Relaxed point defects in CaSO4 (P6222)

Each is one defect in a periodic cell, named by the atoms that it adds and removes. Nearby atoms may have rearranged, and its site needn't be the most stable one. Unless it was free, the lattice is the bulk crystal's, which may come from another functional.

One interstitial S atom (Ca18O72S19, charge +3, atomic moments summing to 0.8 μB), loosely relaxed in r2SCAN:
109
Lattice="10.4807 6.051 0 0 12.1021 0 0 0 12.56" pbc="T T T"
O 9.059 9.96 0.08
O 8.991 14.548 0.091
O 5.687 4.147 0.207
O 1.376 7.954 0.184
O 1.913 10.254 0.177
O 4.988 13.997 0.15
O 8.417 7.673 0.252
S 9.387 5.445 1.041
S 8.76 8.906 1.053
S 1.668 9.1 1.061
S 5.309 15.103 1.063
O 4.181 3.353 1.936
O 9.9 8.606 1.928
O 2.817 8.813 1.929
O 7.637 9.288 1.918
O 6.419 6.633 2.042
O 0.515 9.396 1.967
O 6.43 14.745 1.96
Ca 1.812 2.985 2.105
Ca 5.217 9.237 2.092
O 9.697 12.689 2.112
O 8.369 5.008 2.201
O 4.303 11.319 2.249
O 0.988 5.129 2.293
O 2.587 12.917 2.272
Ca 8.695 14.652 2.436
S 0.105 5.965 3.106
S 7.198 6.03 3.082
S 3.437 12.097 3.153
O 8.059 6.873 3.848
O 6.521 5.046 3.868
O 0.86 6.92 3.911
O 2.604 11.251 4.017
O 9.738 11.256 4.036
O 4.273 12.911 4.052
Ca 1.766 9.067 4.234
Ca 8.795 9.151 4.217
Ca 5.203 15.024 4.24
O 0.642 2.703 4.344
O 4.131 8.755 4.251
O 6.409 9.359 4.284
O 2.905 3.365 4.356
O 9.826 15.357 4.402
O 7.564 14.671 4.499
S 1.769 3.029 5.237
S 5.261 9.032 5.161
S 8.721 15.066 5.333
O 5.546 7.851 5.986
O 2.07 1.891 6.12
O 1.463 4.169 6.124
O 4.965 10.147 6.076
O 8.434 16.252 6.153
Ca 0.019 6.018 6.324
Ca 6.995 6.037 6.342
Ca 3.478 12.084 6.301
O 9.051 13.972 6.252
O 5.571 4.137 6.413
O 1.454 7.897 6.445
O 8.441 7.918 6.374
O 9.015 10.208 6.418
O 2.043 10.179 6.461
O 4.994 13.949 6.469
S 1.755 9.031 7.338
S 8.728 9.048 7.282
S 5.266 15.113 7.327
O 4.122 3.344 8.192
O 2.896 8.703 8.215
O 9.861 8.726 8.166
O 0.628 9.34 8.242
O 7.587 9.346 8.168
O 6.396 14.83 8.244
Ca 1.747 3.037 8.344
Ca 5.231 9.129 8.31
Ca 8.75 15.18 8.324
O 6.049 6.881 8.399
O 7.765 5.259 8.536
O 4.296 11.278 8.521
O 2.621 12.935 8.535
O 0.742 5.268 8.566
O 9.525 12.973 8.655
S 6.844 6.08 9.335
S 3.46 12.105 9.414
S 10.406 12.138 9.479
O 5.943 5.255 10.171
O 7.607 6.927 10.273
O 2.618 11.283 10.304
O 4.316 12.92 10.298
Ca 5.167 2.992 10.42
O 0.782 6.911 10.361
Ca 1.865 9.045 10.434
Ca 8.746 9.077 10.356
O 9.603 11.295 10.393
O 0.594 2.715 10.611
O 2.871 3.311 10.609
O 4.181 8.88 10.602
O 6.449 9.509 10.683
O 10.014 15.676 10.731
O 7.666 15.288 10.766
S 1.735 2.998 11.492
S 5.268 9.279 11.51
S 8.86 15.436 11.539
Ca 6.483 6.224 12.243
O 4.954 10.445 12.334
O 8.618 17.03 12.3
O 1.997 1.848 12.373
O 1.493 4.139 12.396
Ca 0.104 5.932 12.543
O 5.477 8.179 12.495
Ca 3.435 12.149 12.55

O in place of one Ca atom (Ca17O73S18, charge -2), loosely relaxed in r2SCAN:
108
Lattice="10.4807 6.051 0 0 12.1021 0 0 0 12.56" pbc="T T T"
Ca 7.029 6.055 0.013
Ca 10.454 12.09 0.009
O 2.001 10.051 0.115
O 4.943 14.144 0.123
O 8.421 7.942 0.194
O 9.051 10.204 0.194
O 5.512 4.327 0.27
O 1.473 7.751 0.309
S 5.224 3.106 1.063
S 1.745 8.991 1.066
S 8.733 9.073 1.083
O 6.369 14.871 1.947
O 4.1 3.391 1.989
O 2.88 8.745 1.992
O 9.856 8.731 1.972
O 0.601 9.329 1.956
O 7.604 9.417 1.964
Ca 1.777 2.95 2.105
Ca 5.2 9.14 2.091
Ca 8.731 15.118 2.085
O 0.787 5.167 2.271
O 7.872 5.25 2.263
O 6.197 6.915 2.269
O 9.597 12.889 2.267
O 4.378 11.258 2.446
O 2.664 12.954 2.436
S 7.019 6.068 3.144
S 10.454 12.074 3.146
S 3.511 12.101 3.245
O 6.167 5.24 4.014
O 0.834 6.853 4.005
O 7.868 6.871 4.05
O 9.611 11.279 4.064
Ca 5.215 3.011 4.178
Ca 1.758 9.092 4.166
Ca 8.728 9.082 4.202
O 2.653 11.276 4.15
O 4.351 12.919 4.178
O 0.593 2.725 4.386
O 2.868 3.351 4.404
O 4.11 8.721 4.387
O 6.38 9.369 4.388
O 7.587 14.805 4.353
O 9.861 15.43 4.355
S 8.725 15.115 5.236
S 1.727 3.03 5.275
S 5.242 9.048 5.267
O 5.54 7.902 6.149
O 9.007 13.967 6.116
O 8.442 16.255 6.125
O 2.001 1.884 6.158
O 1.439 4.174 6.162
O 4.95 10.184 6.157
Ca 0 6.054 6.282
Ca 7.016 6.056 6.277
Ca 3.48 12.087 6.295
O 5.523 4.246 6.401
O 1.488 7.888 6.365
O 8.455 7.942 6.448
O 2.028 10.182 6.483
O 9.011 10.231 6.453
O 4.916 14.073 6.494
S 5.227 3.138 7.336
S 1.745 9 7.312
S 8.73 9.086 7.339
O 4.111 3.521 8.217
O 2.872 8.648 8.188
O 9.867 8.775 8.22
O 0.577 9.235 8.167
O 7.589 9.392 8.214
O 6.374 14.943 8.206
Ca 1.759 3.037 8.433
Ca 5.215 9.036 8.423
Ca 8.728 15.116 8.391
O 7.902 5.239 8.522
O 6.2 6.865 8.548
O 4.335 11.209 8.541
O 9.567 12.89 8.515
O 2.961 13.11 8.469
O 0.809 5.233 8.556
S 7.067 6.054 9.422
S 10.416 12.097 9.424
S 3.786 12.293 9.363
O 1.714 11.164 9.756
O 4.823 13.01 10.05
O 6.242 5.229 10.319
O 0.748 6.885 10.312
O 7.92 6.877 10.291
O 9.566 11.27 10.298
Ca 1.751 9.074 10.512
Ca 8.735 9.075 10.495
O 2.875 11.747 10.488
O 0.593 2.776 10.621
Ca 5.225 3.112 10.554
O 2.891 3.249 10.622
O 4.098 8.819 10.606
O 6.394 9.321 10.616
O 9.824 15.399 10.612
O 7.558 14.778 10.659
S 1.728 3.077 11.531
S 5.253 9.011 11.518
S 8.708 15.099 11.518
O 1.507 4.34 12.263
O 5.493 7.756 12.261
O 9.01 13.967 12.414
O 8.434 16.247 12.404
O 1.914 2.022 12.506
O 5.051 10.071 12.485

O in place of one Ca atom (Ca17O73S18, charge -1, atomic moments summing to 0.8 μB), loosely relaxed in r2SCAN:
108
Lattice="10.4807 6.051 0 0 12.1021 0 0 0 12.56" pbc="T T T"
Ca 7.031 6.061 0.029
Ca 10.432 12.078 0.038
O 2.003 10.062 0.081
O 4.947 14.146 0.104
O 8.424 7.943 0.192
O 9.024 10.211 0.188
O 5.505 4.333 0.257
O 1.46 7.775 0.254
S 5.22 3.108 1.049
S 1.739 9.006 1.041
S 8.725 9.078 1.082
O 0.599 9.34 1.928
O 6.361 14.879 1.939
O 4.093 3.384 1.97
O 2.869 8.739 1.958
O 9.857 8.752 1.962
O 7.594 9.407 1.964
Ca 1.771 2.946 2.077
Ca 5.201 9.13 2.073
Ca 8.721 15.119 2.092
O 0.811 5.181 2.28
O 7.868 5.252 2.265
O 6.186 6.912 2.266
O 9.618 12.9 2.275
O 4.367 11.253 2.39
O 2.637 12.941 2.388
S 7.011 6.068 3.144
S 3.501 12.097 3.185
S 10.471 12.081 3.155
O 6.161 5.237 4.014
O 0.843 6.862 4.025
O 7.852 6.875 4.051
O 2.655 11.271 4.109
O 9.628 11.28 4.065
O 4.342 12.92 4.116
Ca 5.216 3.014 4.157
Ca 1.751 9.095 4.158
Ca 8.725 9.084 4.202
O 0.593 2.704 4.404
O 2.868 3.333 4.397
O 4.097 8.722 4.382
O 6.366 9.379 4.396
O 7.589 14.8 4.356
O 9.861 15.435 4.351
S 8.726 15.119 5.234
S 1.732 3.024 5.276
S 5.227 9.049 5.264
O 9.021 13.979 6.123
O 8.44 16.261 6.121
O 2.018 1.892 6.183
O 1.448 4.178 6.155
O 5.524 7.904 6.15
O 4.92 10.179 6.163
Ca 3.489 12.1 6.19
Ca 7.009 6.048 6.263
Ca 0.003 6.065 6.275
O 5.519 4.196 6.399
O 1.489 7.945 6.439
O 8.442 7.946 6.442
O 9.022 10.231 6.454
O 2.007 10.251 6.517
O 4.917 14.018 6.521
S 5.224 3.101 7.342
S 8.736 9.083 7.334
S 1.738 9.074 7.358
O 4.101 3.481 8.218
O 2.874 8.766 8.249
O 9.874 8.756 8.208
O 0.584 9.319 8.236
O 7.601 9.395 8.217
O 6.366 14.92 8.225
Ca 1.746 3.091 8.403
Ca 5.255 8.993 8.399
Ca 8.718 15.115 8.386
O 0.768 5.224 8.537
O 7.917 5.224 8.532
O 6.233 6.862 8.535
O 9.57 12.92 8.533
O 2.928 13.064 8.548
O 4.44 11.255 8.553
S 3.891 12.335 9.335
S 7.095 6.058 9.421
S 10.383 12.075 9.422
O 1.76 11.232 9.958
O 4.82 13.045 10.134
O 6.256 5.261 10.328
O 0.741 6.816 10.336
O 7.958 6.879 10.28
O 9.516 11.256 10.274
Ca 8.724 9.072 10.493
O 2.92 11.571 10.512
O 0.598 2.757 10.591
Ca 5.236 3.196 10.579
O 2.882 3.274 10.61
O 4.078 8.806 10.606
Ca 1.727 8.875 10.584
O 6.368 9.292 10.592
O 7.58 14.813 10.64
O 9.861 15.392 10.642
S 1.723 3.058 11.517
S 5.239 9.006 11.516
S 8.719 15.105 11.526
O 1.472 4.295 12.282
O 5.476 7.766 12.278
O 8.989 13.96 12.414
O 8.45 16.256 12.407
O 1.933 1.973 12.453
O 5.034 10.093 12.45

O in place of one Ca atom (Ca17O73S18, charge -3, atomic moments summing to 0.8 μB), loosely relaxed in r2SCAN:
108
Lattice="10.4807 6.051 0 0 12.1021 0 0 0 12.56" pbc="T T T"
O 1.92 2.021 0
Ca 6.98 6.082 0.01
O 4.952 14.147 0.143
O 8.399 7.936 0.225
O 9.038 10.193 0.229
O 5.514 4.331 0.307
O 1.525 7.503 0.542
S 1.727 8.873 0.991
S 5.232 3.101 1.092
S 8.724 9.063 1.115
O 2.916 8.878 1.885
O 0.599 9.32 1.869
O 4.113 3.373 2.028
O 9.848 8.708 1.998
O 7.602 9.411 2.004
O 6.387 14.863 1.96
Ca 8.739 15.151 2.049
Ca 5.202 9.205 2.111
Ca 1.773 2.956 2.161
O 0.721 5.151 2.32
O 7.846 5.274 2.258
O 6.161 6.932 2.265
O 9.526 12.881 2.259
O 4.333 11.275 2.547
O 2.606 12.958 2.537
S 6.98 6.079 3.14
S 10.387 12.086 3.158
S 3.474 12.124 3.36
O 6.132 5.237 3.997
O 0.759 6.892 4.001
Ca 1.767 9.103 3.982
O 7.819 6.884 4.055
O 9.54 11.304 4.091
Ca 8.707 9.077 4.231
O 2.606 11.287 4.248
O 4.12 8.687 4.328
O 4.314 12.945 4.254
Ca 5.196 15.086 4.254
O 9.849 15.484 4.275
O 2.834 3.328 4.442
O 6.361 9.434 4.432
O 7.591 14.799 4.374
O 0.564 2.695 4.451
S 8.755 15.146 5.203
S 1.706 3.007 5.333
S 5.201 9.051 5.263
O 5.531 7.897 6.126
O 9.11 14.014 6.079
O 8.471 16.284 6.097
O 1.982 1.875 6.229
O 1.423 4.16 6.207
O 1.952 9.699 6.212
O 4.828 10.149 6.162
Ca 6.993 6.052 6.28
Ca 10.394 12.017 6.321
O 5.504 4.29 6.417
O 8.47 7.87 6.485
O 9.001 10.156 6.454
O 4.878 14.124 6.542
O 1.65 7.382 6.633
Ca 3.061 11.857 6.631
S 1.785 8.686 7.27
S 5.227 3.178 7.364
S 8.751 9.02 7.363
O 0.609 9.019 8.091
O 2.946 8.696 8.174
O 9.895 8.733 8.235
O 7.621 9.344 8.243
O 6.409 14.999 8.196
O 4.148 3.591 8.284
O 1.516 11.379 8.328
Ca 5.258 9.09 8.425
Ca 8.757 15.12 8.357
Ca 1.813 3.004 8.498
O 7.91 5.255 8.518
O 9.474 12.837 8.512
O 0.729 5.188 8.621
O 6.212 6.883 8.557
O 4.489 11.274 8.573
O 3.082 13.172 8.716
S 7.081 6.068 9.422
S 10.346 12.094 9.456
S 3.976 12.3 9.531
O 5.105 13.065 10.033
Ca 1.84 9.883 10.104
O 6.258 5.249 10.326
O 0.647 6.923 10.317
O 7.944 6.883 10.292
O 9.485 11.273 10.343
Ca 8.736 9.076 10.517
O 9.902 15.621 10.549
Ca 5.27 3.128 10.564
O 4.09 8.904 10.571
O 6.405 9.329 10.63
O 3.231 11.677 10.606
O 7.673 14.868 10.622
O 0.613 2.77 10.667
O 2.91 3.289 10.71
S 5.232 9.027 11.5
S 8.817 15.249 11.468
S 1.736 3.086 11.592
O 5.435 7.741 12.2
O 1.474 4.333 12.335
O 1.866 9.781 12.437
O 9.175 14.127 12.359
O 8.486 16.369 12.372
O 5.067 10.063 12.504
Ca 10.405 12.098 12.528

O in place of one Ca atom (Ca17O73S18, charge +1, atomic moments summing to 0.9 μB), loosely relaxed in r2SCAN:
108
Lattice="10.4807 6.051 0 0 12.1021 0 0 0 12.56" pbc="T T T"
Ca 7.029 6.075 0.015
O 1.969 10.06 0.044
Ca 10.416 12.089 0.021
O 5.023 14.132 0.056
O 5.472 4.337 0.243
O 8.44 7.946 0.152
O 9.056 10.209 0.168
O 1.498 7.758 0.27
S 5.221 3.102 1.02
S 1.734 9.01 1.025
S 8.738 9.071 1.055
O 4.036 3.309 1.884
O 9.859 8.729 1.947
O 2.887 8.805 1.93
O 0.596 9.343 1.905
O 7.603 9.408 1.928
O 6.339 14.903 1.94
Ca 5.238 9.115 2.077
Ca 8.711 15.134 2.091
Ca 1.711 3.006 2.231
O 0.809 5.201 2.208
O 9.611 12.909 2.238
O 7.846 5.257 2.256
O 6.161 6.911 2.257
O 2.614 12.975 2.331
O 4.301 11.257 2.352
S 6.99 6.074 3.138
S 10.467 12.088 3.112
S 3.446 12.113 3.154
O 6.139 5.241 4.007
O 0.85 6.856 3.977
O 7.826 6.886 4.042
O 9.641 11.265 4.012
O 2.579 11.31 4.057
O 4.307 12.925 4.062
Ca 5.241 3.044 4.169
Ca 1.718 9.076 4.173
Ca 8.691 9.088 4.194
O 7.574 14.798 4.341
O 9.847 15.418 4.334
O 0.588 2.709 4.374
O 2.863 3.334 4.367
O 4.072 8.823 4.387
O 6.352 9.431 4.375
S 8.71 15.119 5.223
S 1.724 3.03 5.25
S 5.222 9.106 5.261
O 2.015 1.892 6.142
O 1.438 4.183 6.121
O 5.51 7.943 6.122
O 8.992 13.982 6.121
O 8.431 16.269 6.099
O 4.952 10.234 6.181
Ca 3.457 12.084 6.214
Ca 6.98 6.052 6.255
Ca 10.436 12.114 6.25
O 5.491 4.168 6.382
O 1.386 7.936 6.406
O 8.414 7.962 6.44
O 8.975 10.254 6.431
O 2.073 10.189 6.472
O 4.907 13.982 6.512
S 5.22 3.069 7.328
S 1.75 9.03 7.322
S 8.703 9.108 7.318
O 4.101 3.431 8.221
O 2.877 8.619 8.176
O 9.853 8.809 8.189
O 0.648 9.378 8.244
O 7.573 9.415 8.216
O 6.379 14.908 8.197
Ca 1.739 3.076 8.257
Ca 5.221 8.984 8.384
Ca 8.75 15.136 8.352
O 0.87 5.234 8.543
O 7.909 5.24 8.526
O 6.193 6.851 8.52
O 2.735 13.013 8.547
O 9.651 12.918 8.567
O 4.03 11.05 8.74
S 0.011 6.031 9.433
S 7.069 6.063 9.408
S 3.677 12.288 9.388
O 4.78 13.031 9.894
O 6.244 5.251 10.321
O 7.907 6.91 10.269
O 9.662 11.231 10.305
O 0.849 6.833 10.35
O 0.599 2.602 10.496
Ca 5.365 3.116 10.481
Ca 1.755 8.981 10.468
Ca 8.65 9.109 10.454
O 4.057 8.741 10.629
O 6.323 9.365 10.611
O 7.667 14.807 10.587
O 2.928 3.055 10.653
O 2.784 11.77 10.67
O 9.924 15.472 10.652
S 1.724 2.771 11.39
S 5.201 9.034 11.523
S 8.774 15.134 11.505
O 3.035 12.638 11.838
O 1.848 1.304 12.149
O 5.507 7.847 12.342
O 4.932 10.141 12.43
O 9.059 13.987 12.385
O 8.435 16.257 12.394
O 1.461 3.666 12.493

O in place of one S atom (Ca18O73S17, charge +2), loosely relaxed in r2SCAN:
108
Lattice="10.4807 6.051 0 0 12.1021 0 0 0 12.56" pbc="T T T"
O 2.012 10.241 0.142
O 4.997 13.883 0.145
O 5.498 4.09 0.19
O 1.489 7.939 0.179
O 8.43 7.918 0.159
O 9.039 10.197 0.166
S 1.762 9.099 1.04
S 8.735 9.055 1.043
S 5.25 15.02 1.045
O 4.099 3.161 1.947
O 9.868 8.725 1.927
O 2.925 8.841 1.919
O 0.639 9.398 1.949
O 7.604 9.377 1.934
O 6.388 14.734 1.94
Ca 1.721 3.056 2.091
Ca 5.28 8.951 2.083
O 2.632 12.708 2.088
Ca 8.746 15.118 2.072
O 6.143 6.831 2.229
O 9.627 12.917 2.245
O 0.824 5.213 2.259
O 7.839 5.206 2.273
O 2.755 11.566 2.745
S 6.999 6.043 3.138
O 5.009 11.734 3.089
S 10.455 12.089 3.136
O 6.143 5.246 4.038
O 0.822 6.852 4.028
O 7.817 6.898 4.011
O 9.607 11.27 4.016
O 2.458 11.613 4.007
O 4.825 12.332 4.147
Ca 5.291 3.11 4.172
Ca 1.702 8.991 4.192
Ca 8.75 9.072 4.191
O 0.62 2.693 4.317
O 2.925 3.137 4.35
O 4.081 8.935 4.321
O 6.368 9.462 4.299
O 7.608 14.809 4.337
O 9.872 15.475 4.338
S 1.746 2.963 5.229
S 5.232 9.199 5.207
S 8.739 15.144 5.223
O 1.515 4.161 6.051
O 5.493 8.063 6.098
O 4.998 10.378 6.064
O 9.047 14.007 6.106
O 8.427 16.281 6.105
O 1.939 1.837 6.158
Ca 6.958 6.061 6.291
Ca 10.472 12.087 6.276
O 4.911 13.953 6.341
O 5.513 4.135 6.4
O 1.483 7.909 6.426
O 2.056 10.191 6.376
O 9.028 10.204 6.449
Ca 3.393 12.119 6.399
O 8.409 7.93 6.454
S 1.762 9.064 7.296
S 8.718 9.069 7.337
S 5.221 15.078 7.264
O 6.359 14.733 8.13
O 4.094 3.273 8.162
O 9.847 8.746 8.227
O 2.9 8.778 8.187
O 0.625 9.397 8.166
O 7.585 9.402 8.222
Ca 1.721 3.049 8.377
Ca 5.248 9.11 8.443
Ca 8.725 15.137 8.351
O 0.825 5.23 8.518
O 7.756 5.232 8.524
O 6.076 6.886 8.528
O 4.28 11.29 8.505
O 2.592 12.931 8.523
O 9.628 12.935 8.527
S 6.922 6.06 9.414
S 3.441 12.108 9.396
S 10.467 12.107 9.41
O 6.081 5.232 10.301
O 0.839 6.874 10.292
O 7.758 6.891 10.296
O 2.598 11.284 10.278
O 9.629 11.285 10.297
O 4.293 12.926 10.274
Ca 5.242 15.115 10.435
Ca 1.729 9.062 10.453
Ca 8.725 9.081 10.481
O 2.888 3.345 10.629
O 7.594 14.819 10.601
O 9.861 15.466 10.603
O 0.614 2.727 10.654
O 4.103 8.883 10.691
O 6.371 9.515 10.719
S 1.755 3.057 11.524
S 8.727 15.142 11.488
S 5.238 9.161 11.587
O 2.049 1.921 12.43
O 1.477 4.204 12.402
O 5.527 7.984 12.427
Ca 3.432 12.124 12.374
O 9.031 14.003 12.373
O 8.424 16.278 12.376
Ca 6.955 6.035 12.537
O 4.937 10.267 12.537
Ca 10.468 12.113 12.549

O in place of one S atom (Ca18O73S17, charge -2), loosely relaxed in r2SCAN:
108
Lattice="10.4807 6.051 0 0 12.1021 0 0 0 12.56" pbc="T T T"
Ca 6.959 6.052 0.036
Ca 10.428 12.102 0.017
O 2.033 10.079 0.08
O 8.987 10.226 0.149
O 4.987 13.966 0.118
O 5.504 4.167 0.188
O 1.465 7.808 0.168
O 8.401 7.95 0.179
Ca 3.293 12.125 0.273
S 1.749 8.98 1.011
S 5.257 15.079 1.038
S 8.682 9.101 1.056
O 4.13 3.225 1.949
O 2.883 8.69 1.907
O 0.613 9.323 1.885
O 7.538 9.441 1.919
O 2.037 12.747 1.912
O 6.43 14.783 1.881
O 9.798 8.798 1.958
Ca 1.734 2.724 2.1
Ca 8.749 15.145 2.094
O 0.802 5.213 2.238
O 7.829 5.236 2.238
Ca 5.197 9.138 2.164
O 6.144 6.884 2.28
O 4.303 11.264 2.264
O 9.595 12.92 2.264
S 6.988 6.042 3.149
S 10.473 12.1 3.128
O 3.584 12.046 3.203
O 6.167 5.203 4.028
O 0.84 6.891 3.994
O 7.852 6.86 4.027
O 9.639 11.289 4.045
Ca 1.797 9.164 4.109
O 2.845 11.225 4.097
Ca 8.724 9.089 4.185
Ca 5.241 14.89 4.164
O 2.869 3.233 4.338
O 7.654 14.847 4.332
O 0.563 2.691 4.408
O 4.107 8.648 4.379
O 6.368 9.315 4.4
O 4.863 12.732 4.353
O 9.919 15.487 4.353
S 1.739 2.986 5.243
S 8.781 15.15 5.224
S 5.233 8.965 5.274
O 1.496 4.174 6.098
O 5.531 7.801 6.126
Ca 3.633 12.101 6.132
O 9.064 13.998 6.099
O 8.486 16.278 6.131
O 2.012 1.871 6.164
Ca 0.029 6.048 6.24
O 4.939 10.07 6.197
Ca 7.03 6.035 6.266
O 1.469 7.912 6.442
O 8.419 7.963 6.441
O 2.047 10.202 6.404
O 9.009 10.246 6.45
O 5.57 4.247 6.5
O 4.956 14.07 6.533
S 1.752 9.076 7.297
S 8.719 9.1 7.33
S 5.255 3.119 7.383
O 2.874 8.765 8.208
O 9.855 8.772 8.203
O 0.61 9.403 8.178
O 7.588 9.416 8.223
Ca 1.768 3.036 8.337
O 4.122 3.46 8.261
O 6.386 14.896 8.28
Ca 5.219 9.101 8.412
Ca 8.738 15.154 8.367
O 0.787 5.245 8.508
O 7.865 5.264 8.548
O 4.332 11.292 8.536
O 9.59 12.949 8.507
O 2.639 12.953 8.542
O 6.163 6.896 8.575
S 7.017 6.073 9.444
S 3.492 12.132 9.418
S 10.438 12.132 9.394
O 6.19 5.237 10.332
O 0.806 6.91 10.262
O 7.865 6.895 10.326
O 2.653 11.299 10.3
O 9.588 11.322 10.289
O 4.345 12.967 10.272
Ca 1.764 9.108 10.435
O 0.619 2.824 10.537
Ca 5.21 3.029 10.495
O 2.876 3.531 10.511
Ca 8.734 9.1 10.477
O 4.111 8.77 10.631
O 7.609 14.831 10.634
O 9.874 15.48 10.616
O 6.374 9.413 10.673
S 1.76 3.182 11.415
S 5.229 9.082 11.55
S 8.744 15.163 11.508
O 2.095 2.053 12.269
O 1.435 4.321 12.277
O 5.514 7.91 12.397
O 4.924 10.198 12.449
O 9.046 14.028 12.399
O 8.453 16.307 12.388

O in place of one S atom (Ca18O73S17, charge -4), loosely relaxed in r2SCAN:
108
Lattice="10.4807 6.051 0 0 12.1021 0 0 0 12.56" pbc="T T T"
Ca 0.079 6.13 0.034
O 4.844 10.08 0.031
O 1.889 10.34 0.038
Ca 7.052 6.149 0.12
O 1.515 8.017 0.216
O 8.325 8.161 0.19
O 9.022 10.395 0.215
Ca 3.737 12.328 0.242
O 5.293 4.732 0.497
S 5.169 3.36 0.989
S 1.678 9.269 1.017
S 8.67 9.272 1.108
O 5.249 12.398 1.701
O 6.367 15.071 1.747
O 0.461 9.504 1.821
O 4.013 3.229 1.89
O 9.81 8.858 1.945
O 2.792 9.152 1.96
O 7.587 9.639 2.019
O 2.198 12.67 2.064
Ca 8.653 15.095 2.054
Ca 1.708 2.776 2.165
O 8.215 5.28 2.193
O 9.718 12.917 2.239
O 0.917 5.206 2.269
O 6.544 6.944 2.309
Ca 5.237 10.54 2.75
S 7.347 6.049 3.134
S 0.084 6.051 3.139
O 3.016 12.085 3.138
Ca 5.197 13.647 3.513
O 6.543 5.155 3.958
O 0.913 6.896 4.012
O 9.712 11.288 4.034
O 8.216 6.814 4.075
Ca 1.709 9.337 4.107
Ca 8.664 9.098 4.222
O 2.18 11.553 4.217
O 2.815 2.915 4.32
O 7.59 14.56 4.256
O 9.812 15.347 4.329
O 0.477 2.61 4.434
O 4.021 8.893 4.377
O 6.377 9.117 4.53
O 5.255 11.789 4.569
S 8.672 14.931 5.165
S 1.688 2.825 5.252
S 5.171 8.735 5.281
O 5.275 7.355 5.754
O 1.536 4.086 6.042
Ca 3.749 11.854 6.032
Ca 7.035 5.941 6.15
O 9.027 13.811 6.062
O 8.323 16.042 6.083
O 1.868 1.757 6.239
Ca 0.08 5.964 6.239
O 4.834 14.091 6.269
O 5.478 4.3 6.48
O 4.991 9.617 6.452
O 2.064 10.082 6.452
O 9.003 10.215 6.503
O 1.464 7.794 6.574
O 8.261 7.974 6.564
S 5.161 3.071 7.178
S 1.726 8.994 7.375
S 8.655 9.104 7.411
O 4.041 3.337 8.13
O 6.297 14.764 8.072
O 0.549 9.376 8.186
Ca 1.714 2.964 8.322
O 2.812 8.727 8.341
O 9.8 8.736 8.264
O 7.574 9.505 8.335
Ca 8.659 15.064 8.284
O 0.831 5.202 8.544
O 7.858 5.246 8.504
O 4.349 11.315 8.503
O 9.628 12.903 8.52
O 6.17 6.913 8.568
Ca 5.186 9.093 8.632
O 2.641 12.964 8.598
S 7.01 6.05 9.413
S 3.488 12.1 9.417
S 10.472 12.097 9.415
Ca 5.184 3.01 10.207
O 2.651 11.229 10.239
O 6.173 5.185 10.259
O 0.838 6.885 10.285
O 7.858 6.854 10.322
O 9.628 11.296 10.314
O 4.347 12.889 10.329
O 2.805 3.369 10.499
Ca 1.715 9.129 10.512
Ca 8.657 9.137 10.547
O 7.574 14.696 10.496
O 9.803 15.455 10.573
O 0.542 2.718 10.651
O 4.041 8.762 10.712
O 6.295 9.438 10.766
S 8.655 15.087 11.423
S 1.719 3.094 11.464
S 5.166 9.013 11.661
O 1.457 4.288 12.275
O 5.487 7.772 12.335
O 8.993 13.97 12.326
O 8.265 16.216 12.274
O 2.058 2.001 12.379
O 4.979 14.571 12.386

O in place of one S atom (Ca18O73S17, charge +1, atomic moments summing to 2.5 μB), loosely relaxed in r2SCAN:
108
Lattice="10.4807 6.051 0 0 12.1021 0 0 0 12.56" pbc="T T T"
O 1.994 10.248 0.15
O 4.96 13.928 0.145
O 5.48 4.134 0.151
O 1.46 7.948 0.18
O 8.42 7.918 0.166
O 9.019 10.205 0.171
S 1.743 9.103 1.045
S 8.719 9.06 1.048
S 5.218 15.082 1.023
O 4.075 3.251 1.923
O 9.847 8.733 1.939
O 2.906 8.832 1.916
O 0.618 9.404 1.95
O 7.583 9.382 1.936
O 6.358 14.802 1.921
Ca 1.711 2.998 2.116
Ca 5.261 8.934 2.117
Ca 8.733 15.109 2.071
O 6.17 6.831 2.222
O 2.881 12.746 2.206
O 9.625 12.91 2.236
O 0.828 5.202 2.278
O 7.863 5.2 2.282
O 5.857 11.871 2.709
O 2.876 11.546 2.818
S 7.024 6.047 3.136
S 10.462 12.096 3.138
O 5.615 12.444 3.752
O 6.163 5.262 4.044
O 0.816 6.882 4.017
O 7.843 6.901 4.005
O 9.608 11.29 4.031
Ca 5.257 3.15 4.147
O 2.428 11.541 4.085
Ca 1.691 9.08 4.201
Ca 8.729 9.09 4.203
O 0.598 2.69 4.338
O 4.069 8.898 4.329
O 6.359 9.415 4.343
O 7.571 14.8 4.335
O 9.834 15.462 4.335
O 2.901 3.145 4.36
S 1.725 2.974 5.243
S 5.21 9.163 5.236
S 8.703 15.134 5.223
O 1.493 4.175 6.057
O 5.454 8.016 6.125
O 4.953 10.331 6.093
O 9.011 13.997 6.108
O 8.399 16.276 6.103
O 1.927 1.854 6.179
Ca 6.93 6.067 6.293
Ca 10.46 12.093 6.279
O 4.893 13.947 6.302
O 5.487 4.127 6.391
O 1.447 7.918 6.443
O 2.014 10.196 6.429
Ca 3.369 12.097 6.356
O 8.385 7.94 6.46
O 9.009 10.211 6.458
S 5.201 15.059 7.243
S 1.725 9.058 7.332
S 8.694 9.077 7.346
O 4.07 3.243 8.142
O 6.34 14.713 8.105
O 9.823 8.744 8.233
O 2.862 8.76 8.221
O 0.585 9.384 8.201
O 7.561 9.411 8.23
Ca 1.697 3.038 8.384
Ca 5.214 9.104 8.41
Ca 8.696 15.121 8.355
O 0.808 5.226 8.525
O 7.751 5.227 8.524
O 6.074 6.885 8.528
O 4.258 11.281 8.516
O 2.573 12.924 8.532
O 9.608 12.927 8.531
S 6.915 6.055 9.412
S 3.422 12.101 9.408
S 10.449 12.101 9.415
O 6.071 5.228 10.295
O 0.816 6.869 10.301
O 7.754 6.883 10.297
O 2.579 11.283 10.294
O 9.612 11.274 10.302
O 4.277 12.921 10.284
Ca 5.214 3.011 10.423
Ca 1.702 9.064 10.468
Ca 8.705 9.083 10.485
O 2.863 3.321 10.641
O 7.557 14.801 10.601
O 9.829 15.449 10.608
O 0.59 2.704 10.663
O 4.084 8.879 10.701
O 6.355 9.506 10.726
S 1.728 3.034 11.537
S 8.693 15.121 11.487
S 5.221 9.155 11.594
O 2.018 1.897 12.443
O 1.451 4.181 12.413
O 5.509 7.976 12.433
Ca 3.425 12.129 12.432
O 8.993 13.982 12.374
O 8.397 16.257 12.379
Ca 6.95 6.038 12.533
O 4.923 10.26 12.547
Ca 10.461 12.104 12.556
